Relaxed structures: I-43m Li3NbO4(100) on Fd-3m Ge(100)

1 cell of Li3NbO4(100) on 4 of Ge(100), with [001] along [011]; the film is strained by −4.3% and −4.3% in the plane and +4.7% along its normal. The learned potential PET-MAD placed the film on the substrate, for up to three pairs of terminations. DFT then relaxed up to 6 Å on each side of the interface, with the rest of the substrate held and the rest of the film rigid, and the same atoms of each slab alone.

The interface (64 Ge, 8 H, 60 Li, 20 Nb and 80 O atoms), relaxed in r2SCAN+rVV10:
232
Lattice="8.0016 0 0 0 8.0016 0 0 0 57.6" pbc="T T F"
H 1.194 2.016 6.516
H 2.812 2.007 6.521
H 5.195 2.016 6.516
H 6.813 2.007 6.521
H 1.194 6.016 6.516
H 2.812 6.008 6.521
H 5.195 6.016 6.516
H 6.813 6.008 6.521
Ge 0.005 2.009 7.46
Ge 4.006 2.009 7.46
Ge 0.005 6.01 7.46
Ge 4.006 6.01 7.46
Ge 0.003 0.008 8.838
Ge 4.004 0.008 8.838
Ge 0.003 4.009 8.838
Ge 4.004 4.009 8.838
Ge 2.004 0.005 10.247
Ge 6.004 0.005 10.247
Ge 2.004 4.005 10.247
Ge 6.004 4.005 10.247
Ge 2.001 2.005 11.668
Ge 6.002 2.005 11.668
Ge 2.001 6.005 11.668
Ge 6.002 6.005 11.668
Ge 0 2 13.084
Ge 4.001 2 13.084
Ge 0 6.001 13.084
Ge 4.001 6.001 13.084
Ge 0 0 14.499
Ge 4.001 0 14.499
Ge 0 4.001 14.499
Ge 4.001 4.001 14.499
Ge 2 0 15.913
Ge 6.001 0 15.913
Ge 2 4.001 15.913
Ge 6.001 4.001 15.913
Ge 2 2 17.328
Ge 6.001 2 17.328
Ge 2 6.001 17.328
Ge 6.001 6.001 17.328
Ge 0 2 18.742
Ge 4.001 2 18.742
Ge 0 6.001 18.742
Ge 4.001 6.001 18.742
Ge 0 0 20.157
Ge 4.001 0 20.157
Ge 0 4.001 20.157
Ge 4.001 4.001 20.157
Ge 2 0 21.571
Ge 6.001 0 21.571
Ge 2 4.001 21.571
Ge 6.001 4.001 21.571
Ge 2 2 22.986
Ge 6.001 2 22.986
Ge 2 6.001 22.986
Ge 6.001 6.001 22.986
Ge 4.014 1.993 24.355
Ge 0.001 5.999 24.351
Ge 7.979 1.998 24.469
Ge 3.996 5.995 24.465
Ge 4.016 0.074 25.837
Ge 3.999 3.909 25.835
Ge 7.965 4.084 25.839
Ge 7.971 7.912 25.838
Ge 1.989 4.074 27.244
Ge 2 7.945 27.234
Ge 5.974 3.985 27.316
Ge 5.987 7.971 27.327
Ge 1.137 2.01 28.391
Ge 6.622 1.978 28.573
Ge 2.484 6.012 28.645
Ge 5.042 5.966 28.567
O 1.322 2.019 30.438
O 5.394 5.863 30.484
Li 1.472 7.801 30.691
Li 1.477 4.133 30.831
Li 7.398 6.054 30.925
O 7.372 0.042 31.076
Li 3.271 2.028 31.086
O 7.285 3.948 31.061
Li 3.256 6.019 31.065
Li 5.36 7.915 31.079
Nb 7.5 1.889 31.196
O 3.438 4.017 31.159
O 5.376 2.114 31.339
O 3.345 -0.001 31.388
Nb 5.29 4.035 31.41
O 1.298 6.01 31.469
O 7.428 2.016 33.106
Nb 3.449 0.138 33.247
O 5.361 4.141 33.255
Nb 1.191 5.882 33.302
O 5.308 0.004 33.442
Li 7.27 0.034 33.432
O 3.323 1.987 33.448
Li 5.426 2.018 33.468
Li 3.308 3.93 33.488
O 1.333 4.043 33.533
O 7.355 6.02 33.514
Li 7.346 3.947 33.569
O 3.296 6.069 33.582
O 1.395 7.973 33.619
Li 1.341 2.135 33.657
Li 5.472 6.069 33.7
Li 5.374 3.986 35.425
Li 5.452 0.017 35.533
Li 7.309 2.047 35.463
Li 3.341 2.129 35.529
O 1.395 6.072 35.533
O 3.299 7.972 35.497
O 7.384 0.041 35.6
O 1.337 1.989 35.622
Li 1.369 3.919 35.578
O 3.362 4.064 35.6
O 5.309 6.024 35.633
Li 7.241 6.047 35.574
Nb 1.221 0.142 35.828
O 5.36 2.031 35.771
O 7.327 4.004 35.78
Nb 3.462 5.904 35.834
Nb 5.223 1.894 37.648
O 1.349 0.007 37.699
Nb 7.464 4.143 37.651
O 3.337 6.032 37.703
O 5.343 0.056 37.867
Li 1.452 2.049 37.909
O 3.382 2.01 37.866
O 1.304 4.025 37.862
Li 3.234 3.988 37.909
O 7.345 5.982 37.869
Li 5.364 6.131 37.91
Li 7.323 7.912 37.91
O 7.295 2.078 37.971
O 5.39 3.961 37.974
Li 1.374 6.045 38.06
Li 3.313 7.993 38.062
Li 3.316 6.052 39.792
Li 1.368 7.991 39.791
Li 3.235 2.037 39.944
O 5.403 2.066 39.886
Li 1.453 3.996 39.944
O 7.285 3.972 39.883
Li 7.316 6.128 39.946
O 7.352 0.057 39.993
O 1.305 2.018 39.987
O 3.38 4.017 39.988
O 5.338 5.982 39.991
Li 5.373 7.911 39.95
O 3.331 0.012 40.156
Nb 7.467 1.898 40.209
Nb 5.219 4.142 40.205
O 1.355 6.026 40.154
Nb 3.463 0.142 42.029
Nb 1.222 5.895 42.026
O 7.338 2.031 42.081
O 5.349 4.008 42.077
O 5.305 0.025 42.239
O 3.344 1.982 42.246
O 1.342 4.056 42.245
O 7.383 6.011 42.244
Li 1.363 2.13 42.288
Li 3.322 3.912 42.288
O 3.295 6.079 42.349
Li 5.453 6.05 42.287
Li 7.235 7.989 42.286
Li 5.375 2.044 42.438
Li 7.314 3.993 42.44
O 1.389 7.961 42.352
Li 7.317 2.051 44.17
Li 5.369 3.99 44.168
Li 3.315 2.128 44.324
Li 1.372 3.91 44.328
Li 7.236 6.038 44.321
O 1.402 6.066 44.263
O 3.284 7.972 44.261
Li 5.454 7.997 44.322
O 7.38 0.017 44.366
O 1.338 1.981 44.369
O 3.351 4.058 44.371
O 5.306 6.019 44.365
O 5.356 2.025 44.532
O 7.332 4.013 44.534
Nb 1.218 0.141 44.583
Nb 3.466 5.899 44.586
Nb 5.223 1.894 46.403
Nb 7.464 4.143 46.407
O 1.349 0.007 46.455
O 3.337 6.032 46.458
O 5.338 0.053 46.615
O 3.38 2.011 46.614
O 1.307 4.024 46.612
O 7.349 5.985 46.616
Li 1.446 2.045 46.668
O 7.292 2.071 46.718
Li 3.24 3.99 46.667
O 5.395 3.966 46.718
Li 5.37 6.123 46.67
Li 7.319 7.916 46.668
Li 1.368 6.04 46.797
Li 3.319 7.997 46.802
Li 3.316 6.044 48.512
Li 1.371 7.989 48.517
O 5.396 2.068 48.633
O 7.293 3.967 48.631
O 7.349 0.047 48.736
O 1.314 2.012 48.733
Li 3.235 2.048 48.66
Li 1.456 3.984 48.66
O 3.374 4.023 48.734
O 5.341 5.988 48.735
Li 7.316 6.127 48.662
Li 5.375 7.907 48.664
O 3.358 0.029 48.888
O 1.332 6.004 48.888
Nb 7.475 1.888 48.958
Nb 5.215 4.147 48.96
Nb 3.435 0.102 50.754
O 7.343 2.018 50.813
O 5.346 4.016 50.815
Nb 1.257 5.928 50.753
O 5.269 0.001 51.114
O 3.334 1.935 51.123
Li 5.36 2.029 51.129
Li 1.379 2.11 51.086
Li 3.317 3.924 51.095
Li 7.335 4.001 51.135
O 1.358 4.094 51.117
Li 5.442 6.047 51.09
O 7.426 6.029 51.118
O 1.435 7.926 51.145
Li 7.256 7.988 51.084
O 3.252 6.111 51.158

The strained slab of I-43m Li3NbO4(100) alone (60 Li, 20 Nb and 80 O atoms), relaxed in r2SCAN+rVV10:
160
Lattice="8.0016 0 0 0 8.0016 0 0 0 33.6" pbc="T T F"
O 5.443 2.099 6.744
O 7.25 3.903 6.728
O 7.334 0.085 6.786
O 1.267 2.019 6.795
Li 3.254 2.031 6.814
Li 1.444 3.975 6.805
O 3.429 3.989 6.792
O 5.365 5.923 6.79
Li 3.337 6.014 6.755
Li 7.322 6.1 6.798
Li 5.376 7.908 6.81
Li 1.358 7.994 6.755
O 3.346 -0.001 7.092
O 1.347 6.004 7.09
Nb 7.435 1.916 7.158
Nb 5.262 4.09 7.159
Nb 3.472 0.126 8.945
Nb 1.22 5.878 8.944
O 7.356 1.995 9.024
O 5.341 4.012 9.025
O 5.315 0.008 9.178
O 3.354 1.97 9.177
Li 1.375 2.111 9.248
Li 3.318 3.896 9.249
O 1.339 4.036 9.18
O 7.38 5.997 9.181
Li 5.456 6.031 9.252
O 3.297 6.052 9.278
O 1.395 7.954 9.277
Li 7.24 7.976 9.251
Li 5.372 2.026 9.396
Li 7.324 3.98 9.408
Li 7.326 2.026 11.118
Li 5.367 3.981 11.117
Li 3.324 2.107 11.247
Li 7.243 6.027 11.249
O 1.397 6.054 11.198
O 3.296 7.954 11.196
Li 5.452 7.98 11.248
O 7.386 0.008 11.301
O 1.342 1.964 11.301
Li 1.369 3.9 11.252
O 3.351 4.042 11.303
O 5.307 6 11.302
Nb 1.228 0.121 11.517
O 5.359 2.013 11.464
O 7.333 3.993 11.466
Nb 3.464 5.886 11.52
Nb 5.226 1.879 13.336
Nb 7.467 4.128 13.339
O 3.34 6.016 13.391
O 1.351 7.994 13.387
O 5.346 0.04 13.556
Li 1.455 2.034 13.598
O 3.385 1.995 13.554
O 1.307 4.01 13.55
Li 3.237 3.973 13.597
O 7.347 5.967 13.557
Li 5.367 6.116 13.599
Li 7.326 7.897 13.599
O 7.298 2.062 13.659
O 5.393 3.945 13.663
Li 1.377 6.03 13.748
Li 3.316 7.978 13.75
Li 3.319 6.037 15.48
Li 1.371 7.976 15.479
Li 3.238 2.022 15.632
O 5.406 2.05 15.574
Li 1.456 3.981 15.633
O 7.288 3.956 15.571
Li 7.319 6.113 15.635
Li 5.376 7.895 15.639
O 7.355 0.042 15.681
O 1.308 2.003 15.676
O 3.382 4.002 15.677
O 5.341 5.966 15.68
O 1.358 6.011 15.842
O 3.334 7.998 15.845
Nb 7.47 1.883 15.897
Nb 5.221 4.127 15.893
Nb 3.466 0.127 17.717
Nb 1.225 5.88 17.714
O 7.341 2.016 17.769
O 5.352 3.993 17.765
O 5.308 0.009 17.928
O 3.347 1.966 17.935
O 1.345 4.041 17.933
O 7.386 5.996 17.932
Li 1.366 2.115 17.977
Li 3.325 3.896 17.977
Li 5.456 6.035 17.975
O 3.298 6.063 18.037
O 1.392 7.946 18.041
Li 7.238 7.974 17.975
Li 5.378 2.029 18.126
Li 7.317 3.977 18.128
Li 7.32 2.036 19.858
Li 5.372 3.975 19.857
O 3.287 7.957 19.949
Li 3.318 2.112 20.012
Li 1.375 3.895 20.017
Li 7.239 6.023 20.01
O 1.405 6.051 19.952
Li 5.457 7.982 20.01
O 7.383 0.001 20.054
O 1.34 1.966 20.058
O 3.354 4.043 20.059
O 5.309 6.004 20.053
O 5.359 2.01 20.22
O 7.335 3.998 20.222
Nb 1.221 0.126 20.271
Nb 3.469 5.883 20.275
Nb 5.226 1.879 22.092
Nb 7.467 4.128 22.095
O 3.34 6.016 22.147
O 1.351 7.994 22.143
O 5.341 0.037 22.303
O 3.382 1.996 22.303
O 1.31 4.008 22.301
O 7.352 5.97 22.305
Li 1.448 2.03 22.357
O 7.295 2.055 22.407
Li 3.243 3.975 22.355
O 5.398 3.951 22.407
Li 5.373 6.108 22.358
Li 7.322 7.901 22.356
Li 1.371 6.025 22.486
Li 3.322 7.982 22.49
Li 3.319 6.029 24.2
Li 1.374 7.974 24.206
Li 3.238 2.033 24.348
O 5.399 2.053 24.321
Li 1.458 3.969 24.348
O 7.296 3.952 24.319
O 7.352 0.032 24.424
O 1.317 1.997 24.421
O 3.377 4.008 24.423
O 5.344 5.973 24.424
Li 7.319 6.112 24.35
Li 5.378 7.892 24.352
O 3.361 0.014 24.576
Nb 7.478 1.872 24.646
Nb 5.218 4.132 24.648
O 1.335 5.989 24.576
Nb 3.438 0.087 26.443
Nb 1.26 5.913 26.442
O 7.346 2.003 26.501
O 5.349 4.001 26.503
O 3.337 1.92 26.811
Li 5.363 2.013 26.817
Li 1.382 2.094 26.774
Li 3.32 3.909 26.783
Li 7.337 3.986 26.823
O 1.361 4.079 26.806
Li 5.445 6.032 26.779
O 7.429 6.014 26.807
O 3.255 6.096 26.847
O 1.438 7.911 26.833
O 5.272 7.987 26.802
Li 7.259 7.973 26.772
